Relaxed point defects in ZnSe3Cs4 (Pnma)

Each is one defect in a periodic cell, named by the atoms that it adds and removes. Nearby atoms may have rearranged, and its site needn't be the most stable one. Unless it was free, the lattice is the bulk crystal's, which may come from another functional.

One Zn vacancy (Cs32Se24Zn7), relaxed in r2SCAN+rVV10:
63
Lattice="0 10.2177 0 0 5.1089 -9.1467 -28.0925 0 0" pbc="T T T"
Cs -26.504 8.514 -8.464
Cs -8.867 8.939 -8.467
Se -2.324 8.865 -8.535
Cs -8.867 14.052 -8.467
Se -2.324 14.126 -8.535
Cs -26.504 14.477 -8.464
Cs -5.116 6.387 -8.205
Zn -24.508 11.496 -8.218
Cs -5.101 11.496 -8.205
Cs -15.583 6.387 -8.01
Se -11.741 6.387 -7.996
Cs -15.656 11.496 -8.047
Se -11.756 11.496 -7.995
Se -22.156 11.496 -7.816
Se -23.348 6.387 -7.241
Se -26.049 11.496 -6.405
Se -8.053 6.387 -6.103
Se -8.05 11.496 -6.107
Cs -1.531 11.496 -6.109
Zn -10.41 6.387 -5.986
Cs -1.525 6.387 -6.035
Zn -10.412 11.496 -5.992
Cs -13.036 3.837 -5.858
Cs -13.036 8.936 -5.858
Se -25.273 6.387 -5.808
Cs -19.355 11.496 -5.7
Se -16.734 3.889 -5.585
Cs -19.705 6.387 -5.596
Se -16.734 8.884 -5.585
Cs -23.233 3.412 -5.131
Cs -23.233 9.362 -5.131
Cs -5.127 11.496 -3.851
Cs -26.766 3.866 -3.77
Se -11.475 6.387 -3.827
Cs -5.147 6.387 -3.847
Cs -26.766 8.908 -3.77
Se -11.478 11.496 -3.832
Cs -8.742 3.832 -3.661
Cs -8.742 8.941 -3.661
Se -2.388 3.891 -3.564
Se -2.388 8.882 -3.564
Cs -15.113 11.496 -3.592
Cs -15.107 6.387 -3.532
Zn -17.723 3.838 -3.4
Zn -17.723 8.935 -3.4
Se -20.079 3.759 -3.195
Se -20.079 9.014 -3.195
Se -25.352 1.278 -2.048
Cs -0.918 1.278 -1.625
Zn -3.539 3.835 -1.457
Zn -3.539 8.939 -1.457
Se -16.374 3.812 -1.399
Se -5.915 3.835 -1.436
Se -5.915 8.938 -1.436
Se -16.374 8.961 -1.399
Cs -12.462 3.829 -1.35
Se -25.306 6.387 -1.326
Cs -0.83 6.387 -1.278
Cs -12.462 8.944 -1.35
Cs -22.894 3.649 -0.981
Cs -22.894 9.125 -0.981
Cs -19.053 1.278 -0.888
Cs -19.274 6.387 -0.902
